Relaxed structures from a DFT study of these cases:
- an O vacancy with added NH near the interface of amorphous SiO2 on amorphous InGaZnO4 (model 2)
- an O vacancy near the interface of amorphous SiO2 on amorphous InGaZnO4 (model 2)

They can include metastable forms and reference structures, such as a clean host or a free molecule. Learned potentials proposed many of the starting structures, and made any amorphous part.

A periodic cell (Ga20HIn20NO149Si35Zn20, charge +4), relaxed in r2SCAN:
246
Lattice="11 0 0 0 11 0 0 0 26.7144" pbc="T T T"
O 3.655 9.178 0.017
O 6.651 0.842 0.207
Zn 8.741 0.942 0.34
O 1.603 6.389 0.381
O 6.957 6.433 0.43
O 9.559 6.592 0.447
Zn 5.303 10.401 0.526
Zn 10.499 3.252 0.558
O 7.012 3.435 0.555
H 1.336 5.588 0.922
N 10.292 7.431 0.879
O 6.494 8.907 0.965
O 9.365 10.262 1.044
Ga 2.293 10.612 1.231
Zn 2.878 7.741 1.35
Zn 2.142 2.659 1.691
O 0.788 4.14 1.721
O 4.175 6.413 1.713
O 4.045 0.02 1.833
O 9.265 2.277 1.751
O 1.541 9.093 1.946
O 1.377 0.959 2.127
In 6.051 6.682 2.391
In 8.029 9.527 2.476
Zn 10.445 0.966 2.749
In 7.753 3.379 2.682
Zn 10.957 7.187 2.686
O 7.914 7.498 2.937
O 3.287 3.413 2.983
O 1.755 6.893 3.158
O 6.435 4.846 3.337
In 3.201 5.423 3.333
O 6.491 1.976 3.504
Ga 4.635 10.41 3.49
O 9.225 4.641 3.676
O 8.955 10.982 3.669
In 0.218 3.966 3.761
Ga 1.875 8.72 3.843
O 3.731 8.874 3.89
O 6.451 10.156 3.87
Zn 4.689 2.506 3.955
Ga 8.658 6.343 4.246
O 0.221 2.012 4.304
Zn 1.897 1.038 4.457
O 4.641 6.432 4.502
O 10.298 7.159 4.474
O 3.892 0.729 4.551
Ga 7.346 0.81 4.643
O 1.029 10.179 4.683
Ga 5.846 5.107 5.121
O 1.573 4.851 5.186
Zn 9.969 0.075 5.385
O 7.209 6.679 5.362
O 4.512 3.785 5.502
O 8.729 1.658 5.623
Ga 3.939 7.831 5.596
Zn 7.016 8.773 5.645
O 2.004 7.944 5.702
Ga 2.794 3.804 6.222
In 0.387 6.529 6.221
O 6.312 1.002 6.336
O 2.42 1.98 6.347
O 5.178 9.128 6.264
O 8.529 9.838 6.303
O 7.043 4.317 6.37
Ga 1.171 9.652 6.532
In 4.376 0.219 6.59
In 9.165 3.366 6.64
O 9.498 5.472 6.641
O 0.051 0.145 6.996
Ga 7.738 5.965 7.134
O 4.219 6.752 7.145
Zn 6.272 2.773 7.317
O 2.731 10.163 7.338
O 10.932 8.492 7.38
Zn 7.955 0.433 7.511
Ga 0.976 1.607 7.491
O 10.996 3.168 7.595
O 7.477 7.746 7.641
Zn 5.554 7.946 7.917
Ga 9.041 8.764 7.865
O 2.796 4.303 8.014
O 8.113 2.331 8.235
O 1.073 6.19 8.251
Ga 3.007 6.315 8.454
O 4.555 0.733 8.665
Zn 0.834 4.361 8.835
Zn 3.454 2.633 8.914
O 7.239 5.467 8.933
O 5.453 3.236 8.972
O 8.29 10.076 9.016
O 1.777 1.533 9.153
O 9.697 7.355 9.188
Ga 0.523 7.892 9.206
In 3.477 9.918 9.286
O 2.412 7.996 9.355
O 5.182 8.694 9.585
Ga 5.706 4.822 9.858
O 4.226 5.979 9.862
Ga 8.654 2.708 9.963
Ga 8.659 6.058 9.98
O 10.035 1.515 10.177
Zn 9.681 10.626 10.305
O 9.358 4.396 10.434
In 5.345 1.48 10.508
O 0.156 9.326 10.479
Ga 0.759 1.988 10.6
In 6.947 9.018 10.634
O 1.099 3.86 10.795
O 3.806 2.834 10.875
O 3.387 10.8 11.146
O 7.359 2.143 11.172
Ga 4.027 7.176 11.303
O 8.021 7.185 11.289
O 5.995 10.751 11.476
O 6.093 4.914 11.649
Ga 2.788 4.027 11.718
O 8.593 9.84 11.807
In 1.553 10.117 11.843
Zn 10.579 4.696 12.001
O 10.998 6.556 12.117
O 0.897 1.123 12.185
O 5.52 7.981 12.181
O 2.871 8.357 12.184
O 3.146 5.771 12.308
In 9.7 8.149 12.414
Zn 6.939 3.486 12.631
In 7.48 0.454 12.753
In 4.398 9.825 12.852
In 6.831 6.435 12.954
Zn 1.574 7.123 13.078
O 2.502 3.526 13.451
O 0.444 8.994 13.463
O 6.182 2.049 13.608
O 8.098 4.75 13.582
O 10.406 3.62 13.652
O 9.076 0.807 13.905
O 2.511 10.495 13.875
In 0.929 2.154 13.964
O 8.393 7.477 13.984
O 5.708 10.663 14.229
In 3.439 5.128 14.37
O 5.318 6.173 14.504
Si 9.193 4.151 14.642
Si 1.228 9.884 14.627
Si 5.627 1.167 14.867
O 0.225 0.105 15.033
O 2.126 6.624 15.028
Si 9.582 0.019 15.195
O 4.144 1.659 15.264
O 9.01 9.526 15.303
O 8.44 3.01 15.479
Si 8.242 8.126 15.47
O 4.051 8.236 15.659
O 1.611 2.534 15.796
O 9.804 5.158 15.76
Si 5.328 7.24 15.771
O 6.641 8.15 15.758
O 1.518 9.017 15.937
O 6.634 1.244 16.131
Si 2.541 7.786 16.121
Si 3.135 2.483 16.209
O 3.769 4.082 16.251
O 9.222 0.752 16.572
Si 8.064 1.872 16.56
O 8.88 7.342 16.707
O 5.077 6.286 17.058
Si 9.419 5.891 17.163
O 6.073 3.899 17.447
Si 4.732 4.755 17.449
O 3.2 1.925 17.699
O 2.555 7.412 17.677
O 8.089 2.458 18.05
O 8.296 5.111 18.033
O 10.672 6.129 18.143
O 0.781 0.706 18.319
Si 7.378 3.844 18.421
Si 2.018 1.703 18.771
O 3.971 4.635 18.841
O 9.886 9.68 19.084
O 1.371 3.119 19.212
Si 2.599 7.807 19.258
Si 10.832 10.979 19.427
O 2.97 9.351 19.542
Si 10.871 6.457 19.724
O 6.918 3.76 19.945
O 1.18 7.38 19.884
O 2.853 1 19.968
O 3.705 6.929 20.023
O 9.852 1.059 20.161
Si 3.799 5.351 20.292
O 9.675 7.358 20.357
Si 9.236 8.912 20.398
O 0.009 5.027 20.501
Si 2.471 10.538 20.535
Si 1.17 3.893 20.615
O 7.616 8.953 20.62
O 0.871 10.455 20.571
O 2.523 4.687 21.014
O 5.06 5.144 21.241
Si 6.446 4.361 21.351
O 7.608 0.459 21.57
Si 9.232 0.522 21.563
O 0.905 2.734 21.727
O 7.589 5.429 21.74
O 9.65 9.913 21.668
O 5.453 9.777 21.795
Si 7.053 9.928 21.808
O 3.009 10.495 22.046
O 6.165 3.147 22.401
O 9.819 1.452 22.755
Si 4.4 10.428 22.823
Si 0.274 2.099 23.053
Si 8.247 5.934 23.104
O 8.804 7.446 23.159
O 5.075 0.825 23.311
O 9.573 5.022 23.336
O 7.47 9.618 23.369
Si 5.43 2.366 23.578
O 1.099 0.998 23.953
O 3.984 2.971 24.091
O 0.3 3.299 24.149
Si 8.627 8.757 24.09
O 4.071 9.572 24.157
O 7.163 5.676 24.27
Si 10.582 4.674 24.503
O 9.997 9.492 24.505
O 0.745 5.787 24.71
O 6.442 2.538 24.883
O 2.904 7.275 25.026
Si 3.986 8.464 25.296
O 5.453 7.812 25.455
Si 0.954 1.106 25.564
Si 3.395 3.113 25.576
Si 2.091 5.999 25.56
O 8.045 8.31 25.581
O 2.949 4.647 25.762
O 9.744 4.429 25.901
In 7.706 4.886 25.979
O 2.132 2.181 26.109
O 10.521 1.559 26.178
O 1.333 10.661 26.273
Si 6.744 7.87 26.402
In 10.629 9.326 26.405
Si 6.129 2.31 26.467
O 4.536 2.626 26.658

A periodic cell (Ga20HIn20NO149Si35Zn20, charge +4), relaxed in r2SCAN:
246
Lattice="11 0 0 0 11 0 0 0 26.7144" pbc="T T T"
In 0.014 9.096 0.013
O 3.455 9.031 0.15
Zn 8.991 1.054 0.287
O 6.931 1.403 0.266
O 7.254 3.926 0.442
Zn 10.725 3.394 0.591
O 6.552 6.87 0.61
Zn 5.685 0.102 0.756
O 6.739 9.495 0.815
O 9.173 6.266 1.143
O 9.63 10.36 1.084
Ga 2.475 10.495 1.141
Zn 2.568 7.489 1.194
N 9.918 7.233 1.303
O 9.415 2.422 1.718
Zn 2.264 2.555 1.716
O 3.91 6.233 1.683
O 4.158 0.067 1.785
O 1.375 9.102 1.809
O 0.929 4.074 1.928
O 1.552 0.831 2.167
In 8.139 9.62 2.447
Zn 10.554 0.825 2.544
In 5.686 6.737 2.539
In 7.82 3.479 2.59
O 3.389 3.299 3.021
Zn 10.76 6.97 3.001
O 1.604 6.891 3.067
O 7.534 7.752 3.238
In 2.916 5.269 3.273
O 6.567 2.125 3.488
O 6.706 5.106 3.456
Ga 4.628 10.356 3.457
O 8.942 0.128 3.588
O 9.248 4.631 3.737
Ga 1.822 8.677 3.72
O 3.695 8.798 3.704
O 6.451 10.304 3.738
In 0.113 3.726 3.832
Zn 4.747 2.441 4.041
Ga 8.324 6.241 4.241
O 0.184 1.767 4.278
Zn 1.94 0.92 4.358
O 4.502 6.316 4.414
O 3.911 0.651 4.536
Ga 7.366 0.88 4.609
O 1.015 10.078 4.627
O 9.98 7.089 4.676
O 1.543 4.743 5.113
Ga 5.774 5.117 5.229
Zn 6.981 8.788 5.181
Zn 10.052 0.204 5.253
Ga 3.872 7.756 5.536
O 4.53 3.727 5.564
O 7.059 6.672 5.586
O 1.947 7.841 5.608
O 8.72 1.627 5.72
O 5.189 9.057 6.018
O 8.44 9.786 6
Ga 2.764 3.698 6.186
In 0.297 6.444 6.247
O 6.271 1.013 6.269
O 2.395 1.878 6.273
O 7.05 4.277 6.377
Ga 1.137 9.541 6.485
In 4.38 0.121 6.575
In 9.137 3.346 6.76
O 0.045 0.04 6.928
O 9.519 5.403 6.909
O 4.316 6.709 7.059
Ga 7.749 5.914 7.244
Zn 6.219 2.76 7.324
O 2.75 9.95 7.27
Zn 7.943 0.502 7.42
O 10.857 8.374 7.399
Ga 0.966 1.514 7.452
O 0.063 3.126 7.506
Ga 9.022 8.921 7.535
Zn 5.764 7.969 7.653
O 7.736 7.654 7.948
O 2.823 4.223 7.961
O 1.192 6.176 8.159
O 8.063 2.336 8.273
Ga 3.14 6.188 8.382
O 4.486 0.685 8.611
Zn 0.869 4.338 8.79
O 8.414 10.165 8.772
Zn 3.455 2.544 8.89
O 5.436 3.139 9.005
O 7.293 5.308 8.981
O 1.764 1.467 9.097
Ga 0.647 7.825 9.234
O 5.326 8.841 9.227
In 3.478 9.821 9.246
O 2.587 7.789 9.502
O 4.302 5.87 9.811
Ga 5.745 4.705 9.908
O 10.106 7.137 9.923
Ga 8.618 2.599 10.013
Ga 8.73 5.935 10.006
O 10.031 1.44 10.108
O 0.481 9.532 10.093
Zn 9.782 10.512 10.122
In 5.285 1.339 10.533
Ga 0.737 1.934 10.54
O 9.323 4.252 10.522
In 6.924 8.871 10.502
O 1.08 3.808 10.73
O 3.729 2.675 10.857
O 3.446 10.678 11.115
O 7.321 2.014 11.188
O 7.875 7.042 11.214
Ga 3.799 7.088 11.195
O 6.017 10.591 11.418
O 8.656 9.69 11.576
Ga 2.757 3.918 11.682
O 6.019 4.718 11.712
In 1.553 10.095 11.798
Zn 10.561 4.564 12.034
O 5.38 7.871 11.961
O 0.909 1.092 12.13
O 3.061 5.671 12.238
O 2.759 8.271 12.247
In 9.638 7.939 12.27
In 7.498 0.292 12.647
O 10.89 6.34 12.56
Zn 6.952 3.348 12.707
In 4.376 9.664 12.822
In 6.722 6.342 12.867
Zn 1.506 7.062 13.183
O 0.341 9.004 13.332
O 2.5 3.424 13.421
O 6.12 1.871 13.556
O 8.086 4.688 13.585
O 10.357 3.446 13.664
O 2.459 10.448 13.831
O 9.021 0.681 13.851
In 0.932 2.05 13.95
O 8.234 7.486 13.864
O 5.675 10.488 14.197
In 3.427 5.035 14.31
O 5.256 6.157 14.424
Si 1.156 9.816 14.531
Si 9.17 4.05 14.636
Si 5.588 0.994 14.824
O 0.185 0.042 15.003
O 2.139 6.5 15.06
Si 9.542 10.928 15.156
O 4.109 1.465 15.278
O 8.995 9.433 15.299
O 8.327 2.941 15.447
Si 8.185 8.052 15.386
O 4.022 8.193 15.619
Si 5.294 7.189 15.717
O 1.617 2.456 15.774
O 9.837 4.997 15.781
O 6.601 8.1 15.754
O 1.439 8.897 15.81
O 6.588 1.114 16.094
Si 2.517 7.732 16.078
Si 3.138 2.37 16.186
O 3.853 3.939 16.156
O 9.188 0.692 16.517
Si 8.001 1.779 16.515
O 8.849 7.21 16.569
O 5.09 6.18 16.966
Si 9.376 5.796 17.122
Si 4.65 4.695 17.42
O 2.541 7.447 17.648
O 3.145 1.904 17.715
O 5.915 3.805 17.779
O 8.21 5.015 17.924
O 8.014 2.352 18.01
O 10.54 6.11 18.195
O 0.697 0.733 18.415
Si 7.381 3.746 18.468
O 3.63 4.77 18.642
Si 1.966 1.724 18.8
O 1.333 3.145 19.246
Si 2.544 7.874 19.212
O 9.796 9.728 19.269
O 2.951 9.414 19.474
Si 10.796 0.001 19.56
Si 10.829 6.51 19.74
O 1.091 7.505 19.794
O 2.812 1.045 20.009
O 3.603 6.989 20.032
O 7.279 3.685 20.066
Si 3.757 5.399 20.134
O 9.863 1.078 20.367
O 9.653 7.376 20.473
Si 2.488 10.555 20.533
Si 1.225 3.948 20.638
O 0.1 5.118 20.555
Si 9.233 8.934 20.607
O 0.889 10.448 20.64
O 5.216 5.184 20.717
O 2.629 4.666 21.025
O 7.637 8.979 20.987
Si 6.511 4.439 21.249
Si 9.33 0.525 21.795
O 0.945 2.825 21.786
O 7.526 5.578 21.782
O 7.708 0.479 21.943
O 9.747 9.913 21.867
O 3.108 10.433 22.003
Si 7.166 9.953 22.218
O 6.019 3.374 22.358
O 5.577 9.821 22.352
O 9.993 1.438 22.96
Si 4.343 10.629 22.987
Si 0.418 2.175 23.139
Si 8.291 5.885 23.136
O 4.856 1.139 23.244
O 9.618 4.936 23.248
O 8.932 7.36 23.332
Si 5.335 2.629 23.578
O 7.742 9.623 23.731
O 1.351 1.163 24.027
O 1.016 5.967 24.127
O 3.981 3.347 24.188
O 0.402 3.4 24.223
Si 10.843 4.877 24.239
O 7.279 5.512 24.332
Si 8.836 8.618 24.338
O 3.844 10.04 24.425
O 6.443 2.684 24.791
O 3.179 7.408 24.785
O 10.223 9.188 24.873
Si 2.084 6.347 25.297
Si 3.947 8.733 25.349
O 5.536 8.396 25.391
Si 1.176 1.24 25.637
Si 3.453 3.492 25.695
O 8.115 7.992 25.742
O 2.756 4.948 25.861
O 10.28 5.047 25.878
O 10.736 1.765 26.209
O 2.34 2.345 26.237
In 7.871 5.664 26.187
H 10.82 5.776 26.284
O 1.466 10.778 26.285
Si 6.317 2.81 26.386
O 1.192 7.029 26.506
Si 6.678 8.258 26.482
O 4.731 3.15 26.698

A periodic cell (Ga20HIn20NO149Si35Zn20, charge +4), relaxed in r2SCAN:
246
Lattice="11 0 0 0 11 0 0 0 26.7144" pbc="T T T"
O 1.253 6.961 0.034
Zn 8.905 1.195 0.138
O 6.916 1.351 0.146
O 3.484 9.043 0.151
H 8.945 9.111 0.319
Zn 10.661 3.366 0.529
O 7.193 3.843 0.602
O 6.711 6.819 0.748
Zn 5.746 0.06 0.824
O 6.687 9.398 0.893
O 9.914 10.688 0.925
N 9.572 9.305 1.103
Ga 2.516 10.57 1.184
Zn 2.816 7.615 1.357
Zn 0.186 6.033 1.601
O 9.421 2.373 1.706
Zn 2.317 2.603 1.655
O 3.974 6.162 1.702
O 4.201 0.026 1.839
O 1.446 9.151 1.785
O 0.887 4.106 1.903
O 9.269 5.789 1.864
O 1.58 0.902 2.162
Zn 10.526 0.847 2.519
In 5.755 6.568 2.585
In 7.86 3.361 2.68
In 8.048 9.34 2.65
O 1.444 6.775 2.889
O 3.333 3.303 3.07
In 2.904 5.301 3.31
O 6.526 2.013 3.468
O 7.413 7.595 3.544
Ga 4.536 10.197 3.501
O 8.883 10.997 3.54
O 6.866 5.06 3.585
Ga 1.486 8.514 3.649
Ga 8.719 6.074 3.696
O 3.462 8.705 3.654
O 6.369 10.172 3.792
In 0.21 3.674 3.856
Zn 4.713 2.384 4.024
O 9.243 4.154 4.244
Zn 1.907 0.84 4.294
O 0.145 1.691 4.256
O 4.508 6.268 4.421
O 3.856 0.579 4.511
Ga 7.269 0.726 4.579
O 10.01 6.944 4.614
O 0.843 10.022 4.585
O 1.603 4.705 5.105
Zn 10.062 0.094 5.157
Ga 5.81 5.131 5.3
Zn 6.857 8.581 5.309
Ga 3.683 7.727 5.441
O 1.762 7.799 5.51
O 4.598 3.663 5.597
O 8.658 1.382 5.708
O 4.991 9.018 5.937
O 8.323 9.597 6.083
O 2.363 1.831 6.24
Ga 2.798 3.647 6.161
In 0.19 6.399 6.207
O 6.586 6.721 6.199
O 6.199 0.948 6.254
In 9.08 3.31 6.398
O 7.098 4.216 6.355
In 4.301 0.067 6.543
Ga 1.077 9.499 6.456
O 10.988 0.009 6.898
O 3.885 6.681 7.004
O 9.538 5.293 7.136
Zn 6.157 2.725 7.246
Ga 7.746 5.808 7.335
O 2.674 9.904 7.262
Zn 7.918 0.435 7.372
Ga 0.902 1.514 7.393
O 10.913 3.052 7.399
O 10.877 8.357 7.467
Zn 5.455 7.69 7.554
Ga 9.05 8.855 7.593
O 2.792 4.121 7.923
O 7.986 2.317 8.137
O 1.033 6.099 8.213
Ga 2.929 5.98 8.384
O 8.231 7.4 8.36
O 4.412 0.657 8.595
Zn 0.057 4.466 8.758
O 8.37 10.141 8.781
Zn 3.372 2.507 8.859
O 5.358 3.096 8.96
O 5.398 8.805 9.017
O 1.702 1.466 9.057
O 7.175 5.241 9.052
In 3.497 9.737 9.195
Ga 0.651 7.848 9.262
O 2.554 7.761 9.541
Ga 8.573 2.701 9.84
O 4.172 5.796 9.786
Ga 8.699 6.162 9.838
Ga 5.641 4.675 9.925
O 0.479 9.605 10.041
O 9.967 1.516 10.066
Zn 9.784 10.58 10.08
O 9.467 4.38 10.166
O 10.311 7.087 10.261
In 6.965 8.913 10.35
In 5.276 1.329 10.471
Ga 0.687 1.983 10.491
O 3.712 2.69 10.813
O 1.026 3.818 10.761
O 7.315 2.128 11.088
Ga 3.703 7.082 11.142
O 3.47 10.613 11.072
O 7.862 7.109 11.186
O 6.059 10.605 11.317
O 8.68 9.736 11.53
Ga 2.706 3.94 11.638
O 5.899 4.735 11.738
O 5.309 7.88 11.843
In 1.546 10.119 11.756
Zn 10.534 4.604 11.93
O 0.886 1.108 12.069
O 2.972 5.689 12.231
In 9.623 7.974 12.277
O 2.707 8.269 12.264
In 7.539 0.348 12.536
Zn 6.924 3.385 12.672
O 10.829 6.308 12.713
In 6.684 6.393 12.796
In 4.373 9.638 12.796
Zn 1.476 7.068 13.204
O 0.315 9.019 13.306
O 2.579 3.392 13.385
O 6.129 1.86 13.467
O 8.101 4.728 13.479
O 10.353 3.482 13.6
O 9.013 0.747 13.801
O 8.19 7.536 13.835
O 2.431 10.48 13.785
In 0.928 2.075 13.885
O 5.665 10.496 14.144
In 3.448 5.047 14.28
O 5.256 6.206 14.385
Si 1.134 9.844 14.496
Si 9.168 4.105 14.57
Si 5.597 1.008 14.759
O 0.166 0.075 14.963
O 2.152 6.509 15.051
Si 9.517 10.996 15.115
O 4.122 1.493 15.218
O 8.947 9.508 15.257
O 8.297 3.025 15.398
Si 8.168 8.108 15.359
O 4.016 8.228 15.579
O 1.641 2.523 15.697
O 9.829 5.057 15.717
Si 5.288 7.223 15.693
O 6.592 8.135 15.756
O 1.43 8.913 15.764
O 6.591 1.173 16.031
Si 3.16 2.397 16.136
O 3.887 3.957 16.139
Si 2.518 7.761 16.057
O 9.183 0.787 16.466
Si 7.987 1.867 16.483
O 8.88 7.274 16.519
O 5.076 6.207 16.931
Si 9.387 5.851 17.077
Si 4.648 4.73 17.423
O 2.556 7.495 17.627
O 3.128 1.906 17.653
O 5.913 3.872 17.845
O 8.21 5.079 17.871
O 7.996 2.432 17.985
O 10.551 6.146 18.155
O 0.722 0.745 18.413
Si 7.399 3.833 18.497
O 3.614 4.807 18.63
Si 1.991 1.736 18.787
O 1.371 3.156 19.242
Si 2.568 7.891 19.204
O 9.855 9.738 19.276
O 2.973 9.429 19.472
Si 10.835 0.02 19.576
Si 10.844 6.517 19.714
O 1.119 7.5 19.776
O 2.875 1.06 19.968
O 3.641 7.01 20.011
O 7.37 3.842 20.105
Si 3.772 5.416 20.134
O 9.892 1.094 20.372
O 0.099 5.115 20.508
O 9.677 7.383 20.454
Si 2.544 10.584 20.531
Si 1.236 3.965 20.634
Si 9.281 8.944 20.613
O 5.226 5.172 20.719
O 0.945 10.501 20.657
O 2.63 4.705 21.02
O 7.691 8.994 20.995
Si 6.486 4.414 21.331
Si 9.376 0.542 21.811
O 0.967 2.841 21.776
O 9.806 9.928 21.866
O 7.757 0.485 21.963
O 3.187 10.475 21.989
O 7.344 5.474 22.175
Si 7.233 9.953 22.242
O 5.916 3.221 22.269
O 5.644 9.814 22.361
O 10.029 1.467 22.968
Si 4.398 10.58 23.018
Si 0.453 2.217 23.149
O 4.891 1.064 23.424
O 9.567 4.867 23.413
O 8.877 7.305 23.411
Si 8.233 5.808 23.459
Si 5.325 2.596 23.605
O 7.824 9.635 23.75
O 1.386 1.165 24.003
O 3.959 3.328 24.185
O 0.483 3.417 24.245
O 0.874 5.97 24.352
Si 8.866 8.582 24.384
O 3.881 9.882 24.39
Si 10.741 4.811 24.482
O 6.446 2.796 24.789
O 7.441 5.569 24.83
O 3.076 7.354 24.889
O 10.292 9.121 24.882
Si 2.022 6.268 25.439
Si 3.967 8.629 25.374
O 5.526 8.195 25.46
Si 1.188 1.234 25.608
Si 3.451 3.457 25.698
O 8.149 8.087 25.823
O 2.749 4.893 25.945
O 10.19 4.838 26.047
O 10.741 1.726 26.16
O 2.333 2.329 26.251
O 1.579 10.79 26.257
Si 6.31 2.828 26.395
Si 6.689 8.15 26.542
In 0.398 8.99 26.566
O 4.709 3.09 26.705
In 8.254 5.575 26.677

A periodic cell (Ga20HIn20NO149Si35Zn20, charge +3, net moment 1 μB), relaxed in r2SCAN:
246
Lattice="11 0 0 0 11 0 0 0 26.7144" pbc="T T T"
H 0.582 6.323 0.133
O 3.431 9.045 0.122
In 10.881 9.279 0.067
Zn 9.006 1.256 0.295
O 6.991 1.47 0.296
O 7.295 3.979 0.501
Zn 10.72 3.578 0.555
O 6.611 6.847 0.64
Zn 5.8 0.137 0.834
O 6.756 9.473 0.832
Ga 2.496 10.548 1.121
O 9.613 10.6 1.099
O 9.324 6.533 1.306
Zn 2.627 7.607 1.269
N 9.806 7.786 1.411
Zn 2.277 2.582 1.727
O 3.87 6.249 1.678
O 4.197 0.065 1.756
O 9.496 2.577 1.8
O 1.407 9.169 1.804
O 0.983 4.133 1.958
O 1.582 0.864 2.176
In 8.238 9.491 2.406
Zn 10.534 0.843 2.53
In 5.668 6.692 2.523
In 7.79 3.457 2.643
O 3.435 3.344 2.993
O 1.489 6.933 3.045
Zn 10.639 7.287 3.052
In 2.799 5.282 3.225
O 7.434 7.728 3.34
Ga 4.623 10.341 3.434
O 6.54 2.07 3.472
O 6.68 5.086 3.485
O 8.93 0.041 3.596
Ga 1.813 8.69 3.714
O 3.679 8.784 3.685
O 6.437 10.275 3.705
In 0.033 3.713 3.775
Zn 4.73 2.431 4.039
O 9.117 4.433 4.088
Zn 1.919 0.913 4.33
O 0.16 1.753 4.264
Ga 8.245 6.175 4.285
O 4.438 6.276 4.403
O 3.887 0.63 4.517
Ga 7.346 0.803 4.576
O 0.986 10.065 4.633
O 9.892 6.997 4.718
O 1.49 4.721 5.095
Zn 6.937 8.766 5.126
Zn 10.049 0.181 5.227
Ga 5.702 5.104 5.265
Ga 3.84 7.718 5.522
O 4.498 3.684 5.591
O 1.917 7.822 5.612
O 8.685 1.566 5.7
O 6.985 6.63 5.656
O 5.15 9.024 6.007
O 8.384 9.739 6.011
Ga 2.715 3.675 6.155
In 0.255 6.397 6.241
O 6.242 0.974 6.256
O 2.357 1.853 6.254
O 7.004 4.244 6.392
Ga 1.108 9.513 6.486
In 4.353 0.094 6.551
In 9.093 3.356 6.623
O 0.006 0.009 6.927
O 9.492 5.391 7.033
O 4.293 6.669 7.052
Zn 6.202 2.709 7.317
Ga 7.704 5.874 7.278
O 2.718 9.934 7.267
Zn 7.945 0.483 7.385
Ga 0.918 1.5 7.423
O 10.826 8.346 7.405
O 0.006 3.105 7.456
Ga 8.983 8.885 7.528
Zn 5.75 7.943 7.622
O 2.775 4.194 7.94
O 7.721 7.62 8.018
O 8.068 2.329 8.219
O 1.169 6.16 8.157
Ga 3.112 6.143 8.368
O 4.454 0.669 8.593
Zn 0.805 4.311 8.748
O 8.388 10.144 8.772
Zn 3.424 2.523 8.863
O 5.417 3.106 9.004
O 7.251 5.277 9.011
O 1.723 1.466 9.071
Ga 0.633 7.808 9.222
O 5.307 8.816 9.202
In 3.465 9.802 9.229
O 2.577 7.765 9.505
O 4.256 5.822 9.81
Ga 5.708 4.672 9.918
Ga 8.606 2.606 9.953
Ga 8.715 5.932 9.981
O 10.119 7.119 9.976
O 10.009 1.436 10.11
O 0.482 9.525 10.074
Zn 9.785 10.507 10.087
In 6.94 8.875 10.436
In 5.269 1.332 10.504
Ga 0.718 1.934 10.524
O 9.314 4.25 10.5
O 1.06 3.807 10.713
O 3.697 2.66 10.838
O 3.441 10.666 11.1
O 7.315 2.023 11.152
O 7.859 7.042 11.194
Ga 3.769 7.087 11.168
O 6.021 10.585 11.385
O 8.662 9.685 11.554
Ga 2.743 3.922 11.657
O 5.978 4.707 11.726
In 1.545 10.091 11.786
O 5.356 7.861 11.931
Zn 10.55 4.563 12.01
O 0.903 1.089 12.114
O 3.034 5.675 12.229
In 9.633 7.924 12.242
O 2.743 8.27 12.246
In 7.518 0.298 12.592
O 10.868 6.322 12.607
Zn 6.962 3.345 12.682
In 6.704 6.349 12.84
In 4.381 9.656 12.794
Zn 1.495 7.056 13.179
O 0.327 9.005 13.324
O 2.505 3.423 13.402
O 6.14 1.859 13.53
O 10.353 3.435 13.648
O 8.087 4.693 13.563
O 9.007 0.695 13.84
O 8.214 7.5 13.843
O 2.447 10.453 13.82
In 0.937 2.049 13.931
O 5.667 10.479 14.182
In 3.429 5.036 14.29
O 5.255 6.162 14.416
Si 1.145 9.816 14.519
Si 9.172 4.056 14.616
Si 5.598 0.989 14.797
O 0.173 0.042 14.995
O 2.147 6.497 15.063
Si 9.529 10.943 15.143
O 4.118 1.472 15.245
O 8.971 9.453 15.29
O 8.319 2.965 15.445
Si 8.181 8.06 15.365
O 4.024 8.198 15.617
Si 5.293 7.19 15.711
O 1.628 2.461 15.754
O 9.854 5.004 15.754
O 6.604 8.094 15.761
O 1.438 8.895 15.797
O 6.586 1.126 16.079
O 3.872 3.938 16.145
Si 2.519 7.735 16.074
Si 3.151 2.371 16.161
O 9.182 0.715 16.504
Si 7.993 1.8 16.51
O 8.876 7.223 16.536
O 5.087 6.18 16.961
Si 9.395 5.808 17.093
Si 4.651 4.696 17.42
O 2.549 7.46 17.647
O 3.159 1.898 17.687
O 5.918 3.827 17.819
O 8.219 5.032 17.884
O 8.003 2.371 18.009
O 10.556 6.117 18.172
O 0.723 0.717 18.402
Si 7.4 3.779 18.477
O 3.619 4.766 18.633
Si 1.988 1.715 18.78
O 1.352 3.131 19.234
Si 2.566 7.86 19.219
O 9.839 9.709 19.259
O 2.976 9.396 19.495
Si 10.825 10.991 19.555
Si 10.842 6.492 19.727
O 1.118 7.472 19.801
O 2.85 1.037 19.976
O 3.634 6.97 20.026
O 7.356 3.773 20.079
Si 3.762 5.375 20.134
O 9.881 1.067 20.346
O 0.092 5.088 20.523
O 9.671 7.361 20.455
Si 2.52 10.561 20.532
Si 1.223 3.928 20.632
Si 9.262 8.921 20.596
O 0.922 10.457 20.64
O 5.21 5.121 20.725
O 2.619 4.663 21.02
O 7.665 8.968 20.959
Si 6.529 4.434 21.287
Si 9.344 0.519 21.778
O 0.952 2.795 21.766
O 9.771 9.909 21.849
O 7.722 0.465 21.902
O 7.443 5.586 21.937
O 3.149 10.483 21.998
Si 7.188 9.936 22.194
O 6.06 3.297 22.335
O 5.597 9.78 22.306
O 9.993 1.44 22.942
Si 4.393 10.6 22.984
Si 0.417 2.185 23.14
O 4.974 1.073 23.307
O 9.601 4.935 23.289
Si 8.27 5.881 23.268
O 8.927 7.369 23.351
Si 5.42 2.584 23.598
O 7.756 9.635 23.709
O 1.339 1.166 24.034
O 4.042 3.28 24.173
O 0.42 3.404 24.207
O 0.965 5.924 24.187
Si 8.845 8.634 24.348
Si 10.757 4.84 24.376
O 3.862 9.981 24.39
O 7.356 5.569 24.548
O 6.521 2.712 24.807
O 3.152 7.389 24.795
O 10.24 9.218 24.861
Si 2.132 6.245 25.238
Si 3.957 8.704 25.349
O 5.533 8.345 25.421
Si 1.177 1.284 25.644
Si 3.521 3.438 25.68
O 2.83 4.897 25.815
O 8.137 8.054 25.758
O 10.198 4.944 25.933
O 2.395 2.328 26.233
O 10.775 1.85 26.251
O 1.448 10.815 26.291
Si 6.388 2.884 26.402
In 8.183 5.718 26.359
Si 6.694 8.222 26.502
O 1.299 6.915 26.555
O 4.788 3.155 26.695
